Relaxed structures: Fm-3m LiCl(100) on Fm-3m SrO(100)

1 cell of LiCl(100) on 1 of SrO(100), with [01-1] along [011]; the film is strained by +1.3% and +1.3% in the plane and −0.6% along its normal. The learned potential PET-MAD placed the film on the substrate, for up to three pairs of terminations. DFT then relaxed up to 6 Å on each side of the interface, with the rest of the substrate held and the rest of the film rigid, and the same atoms of each slab alone.

The interface (8 Cl, 8 Li, 7 O and 7 Sr atoms), relaxed in r2SCAN+rVV10:
30
Lattice="3.6408 0 0 0 3.6408 0 0 0 50.4" pbc="T T F"
Sr 3.64 0 7.283
O 1.819 1.816 7.354
O 3.639 0.001 9.834
Sr 1.821 1.822 9.833
Sr 0 0 12.414
O 1.82 1.82 12.414
O 0 0 14.989
Sr 1.82 1.82 14.989
Sr 0 0 17.563
O 1.82 1.82 17.563
Sr 1.821 1.819 20.138
O 0.001 3.639 20.129
O 1.818 1.814 22.725
Sr 0 3.637 22.67
Li 1.82 1.815 25.034
Cl 3.631 3.62 25.473
Cl 1.81 1.798 27.938
Li 3.627 3.622 28.009
Li 1.809 1.796 30.475
Cl 3.63 3.616 30.475
Cl 1.809 1.796 33
Li 3.63 3.616 33
Li 1.809 1.796 35.525
Cl 3.63 3.616 35.525
Cl 1.809 1.796 38.05
Li 3.63 3.616 38.05
Cl 3.629 3.614 40.546
Li 1.819 1.803 40.612
Li 3.633 3.62 42.96
Cl 1.812 1.794 43.134

The strained slab of Fm-3m LiCl(100) alone (8 Cl and 8 Li atoms), relaxed in r2SCAN+rVV10:
16
Lattice="3.6408 0 0 0 3.6408 0 0 0 32" pbc="T T F"
Cl 3.631 3.607 7.133
Li 1.794 1.799 7.312
Li 3.628 3.62 9.648
Cl 1.814 1.79 9.713
Li 1.808 1.791 12.209
Cl 3.629 3.612 12.209
Cl 1.808 1.791 14.734
Li 3.629 3.612 14.734
Li 1.808 1.791 17.259
Cl 3.629 3.612 17.259
Cl 1.808 1.791 19.783
Li 3.629 3.612 19.783
Li 1.819 1.798 22.345
Cl 3.628 3.609 22.28
Li 3.632 3.615 24.693
Cl 1.812 1.789 24.867
